Relaxed structures: GeAs4STe6

Biaxial strain was applied to GeAs4STe6 in the (0001) plane. Positive strain is tensile. Indices refer to the conventional cell of the ordered crystal (P-3m1). The atoms and the rest of the lattice relaxed, so that the only stress is the imposed one.

GeAs4STe6 (P-3m1), relaxed in rev-vdW-DF2 (Quantum ESPRESSO):
{"group": "P-3m1", "cell": {"a": 4.052, "c": 22.608}, "sites": [["As", "2d", "1/3", "2/3", 0.1624], ["As", "2d", "1/3", "2/3", 0.433], ["Ge", "1a", 0, 0, 0], ["S", "1b", 0, 0, 0.5], ["Te", "2c", 0, 0, 0.2336], ["Te", "2d", "1/3", "2/3", 0.6382], ["Te", "2d", "1/3", "2/3", 0.9213]]}

GeAs4STe6 (P-3m1), relaxed in SCAN+rVV10 (VASP):
{"group": "P-3m1", "cell": {"a": 3.995, "c": 22.914}, "sites": [["As", "2d", "1/3", "2/3", 0.1577], ["As", "2d", "1/3", "2/3", 0.4343], ["Ge", "1a", 0, 0, 0], ["S", "1b", 0, 0, 0.5], ["Te", "2c", 0, 0, 0.227], ["Te", "2d", "1/3", "2/3", 0.6351], ["Te", "2d", "1/3", "2/3", 0.9229]]}

GeAs4STe6 (P-3m1), +0.5% biaxial strain in the (0001) plane, relaxed in r2SCAN+rVV10 (VASP):
{"group": "P-3m1", "cell": {"a": 4.033, "c": 22.929}, "sites": [["As", "2d", "1/3", "2/3", 0.1587], ["As", "2d", "1/3", "2/3", 0.4343], ["Ge", "1a", 0, 0, 0], ["S", "1b", 0, 0, 0.5], ["Te", "2c", 0, 0, 0.2278], ["Te", "2d", "1/3", "2/3", 0.6349], ["Te", "2d", "1/3", "2/3", 0.9233]]}

GeAs4STe6 (P-3m1), +0.5% biaxial strain in the (0001) plane, relaxed in rev-vdW-DF2 (Quantum ESPRESSO):
{"group": "P-3m1", "cell": {"a": 4.072, "c": 22.468}, "sites": [["As", "2d", "1/3", "2/3", 0.1629], ["As", "2d", "1/3", "2/3", 0.4329], ["Ge", "1a", 0, 0, 0], ["S", "1b", 0, 0, 0.5], ["Te", "2c", 0, 0, 0.2342], ["Te", "2d", "1/3", "2/3", 0.6384], ["Te", "2d", "1/3", "2/3", 0.921]]}

GeAs4STe6 (P-3m1), +0.5% biaxial strain in the (0001) plane, relaxed in SCAN+rVV10 (VASP):
{"group": "P-3m1", "cell": {"a": 4.015, "c": 22.783}, "sites": [["As", "2d", "1/3", "2/3", 0.1581], ["As", "2d", "1/3", "2/3", 0.4342], ["Ge", "1a", 0, 0, 0], ["S", "1b", 0, 0, 0.5], ["Te", "2c", 0, 0, 0.2274], ["Te", "2d", "1/3", "2/3", 0.6353], ["Te", "2d", "1/3", "2/3", 0.9227]]}

GeAs4STe6 (P-3m1), +1% biaxial strain in the (0001) plane, relaxed in r2SCAN+rVV10 (VASP):
{"group": "P-3m1", "cell": {"a": 4.053, "c": 22.799}, "sites": [["As", "2d", "1/3", "2/3", 0.1591], ["As", "2d", "1/3", "2/3", 0.4342], ["Ge", "1a", 0, 0, 0], ["S", "1b", 0, 0, 0.5], ["Te", "2c", 0, 0, 0.2282], ["Te", "2d", "1/3", "2/3", 0.635], ["Te", "2d", "1/3", "2/3", 0.923]]}

GeAs4STe6 (P-3m1), +1% biaxial strain in the (0001) plane, relaxed in rev-vdW-DF2 (Quantum ESPRESSO):
{"group": "P-3m1", "cell": {"a": 4.092, "c": 22.325}, "sites": [["As", "2d", "1/3", "2/3", 0.1634], ["As", "2d", "1/3", "2/3", 0.4328], ["Ge", "1a", 0, 0, 0], ["S", "1b", 0, 0, 0.5], ["Te", "2c", 0, 0, 0.2348], ["Te", "2d", "1/3", "2/3", 0.6386], ["Te", "2d", "1/3", "2/3", 0.9208]]}

GeAs4STe6 (P-3m1), +1% biaxial strain in the (0001) plane, relaxed in SCAN+rVV10 (VASP):
{"group": "P-3m1", "cell": {"a": 4.035, "c": 22.634}, "sites": [["As", "2d", "1/3", "2/3", 0.1586], ["As", "2d", "1/3", "2/3", 0.4341], ["Ge", "1a", 0, 0, 0], ["S", "1b", 0, 0, 0.5], ["Te", "2c", 0, 0, 0.2281], ["Te", "2d", "1/3", "2/3", 0.6355], ["Te", "2d", "1/3", "2/3", 0.9225]]}

GeAs4STe6 (P-3m1), +1.5% biaxial strain in the (0001) plane, relaxed in r2SCAN+rVV10 (VASP):
{"group": "P-3m1", "cell": {"a": 4.073, "c": 22.662}, "sites": [["As", "2d", "1/3", "2/3", 0.1595], ["As", "2d", "1/3", "2/3", 0.4341], ["Ge", "1a", 0, 0, 0], ["S", "1b", 0, 0, 0.5], ["Te", "2c", 0, 0, 0.2287], ["Te", "2d", "1/3", "2/3", 0.6352], ["Te", "2d", "1/3", "2/3", 0.9228]]}

GeAs4STe6 (P-3m1), +1.5% biaxial strain in the (0001) plane, relaxed in rev-vdW-DF2 (Quantum ESPRESSO):
{"group": "P-3m1", "cell": {"a": 4.112, "c": 22.195}, "sites": [["As", "2d", "1/3", "2/3", 0.1637], ["As", "2d", "1/3", "2/3", 0.4327], ["Ge", "1a", 0, 0, 0], ["S", "1b", 0, 0, 0.5], ["Te", "2c", 0, 0, 0.2352], ["Te", "2d", "1/3", "2/3", 0.6388], ["Te", "2d", "1/3", "2/3", 0.9206]]}

GeAs4STe6 (P-3m1), +1.5% biaxial strain in the (0001) plane, relaxed in SCAN+rVV10 (VASP):
{"group": "P-3m1", "cell": {"a": 4.055, "c": 22.474}, "sites": [["As", "2d", "1/3", "2/3", 0.1592], ["As", "2d", "1/3", "2/3", 0.434], ["Ge", "1a", 0, 0, 0], ["S", "1b", 0, 0, 0.5], ["Te", "2c", 0, 0, 0.229], ["Te", "2d", "1/3", "2/3", 0.6358], ["Te", "2d", "1/3", "2/3", 0.9221]]}

GeAs4STe6 (P-3m1), +1.5% biaxial strain in the (0001) plane, other dimensions held, relaxed in r2SCAN+rVV10 (VASP):
{"group": "P-3m1", "cell": {"a": 4.073, "c": 23.055}, "sites": [["As", "2d", "1/3", "2/3", 0.1576], ["As", "2d", "1/3", "2/3", 0.4347], ["Ge", "1a", 0, 0, 0], ["S", "1b", 0, 0, 0.5], ["Te", "2c", 0, 0, 0.2257], ["Te", "2d", "1/3", "2/3", 0.6336], ["Te", "2d", "1/3", "2/3", 0.9238]]}

GeAs4STe6 (P-3m1), +1.5% biaxial strain in the (0001) plane, other dimensions held, relaxed in rev-vdW-DF2 (Quantum ESPRESSO):
{"group": "P-3m1", "cell": {"a": 4.112, "c": 22.609}, "sites": [["As", "2d", "1/3", "2/3", 0.1618], ["As", "2d", "1/3", "2/3", 0.4332], ["Ge", "1a", 0, 0, 0], ["S", "1b", 0, 0, 0.5], ["Te", "2c", 0, 0, 0.2322], ["Te", "2d", "1/3", "2/3", 0.6372], ["Te", "2d", "1/3", "2/3", 0.9215]]}

GeAs4STe6 (P-3m1), +1.5% biaxial strain in the (0001) plane, other dimensions held, relaxed in SCAN+rVV10 (VASP):
{"group": "P-3m1", "cell": {"a": 4.055, "c": 22.92}, "sites": [["As", "2d", "1/3", "2/3", 0.157], ["As", "2d", "1/3", "2/3", 0.4347], ["Ge", "1a", 0, 0, 0], ["S", "1b", 0, 0, 0.5], ["Te", "2c", 0, 0, 0.2254], ["Te", "2d", "1/3", "2/3", 0.6339], ["Te", "2d", "1/3", "2/3", 0.9232]]}
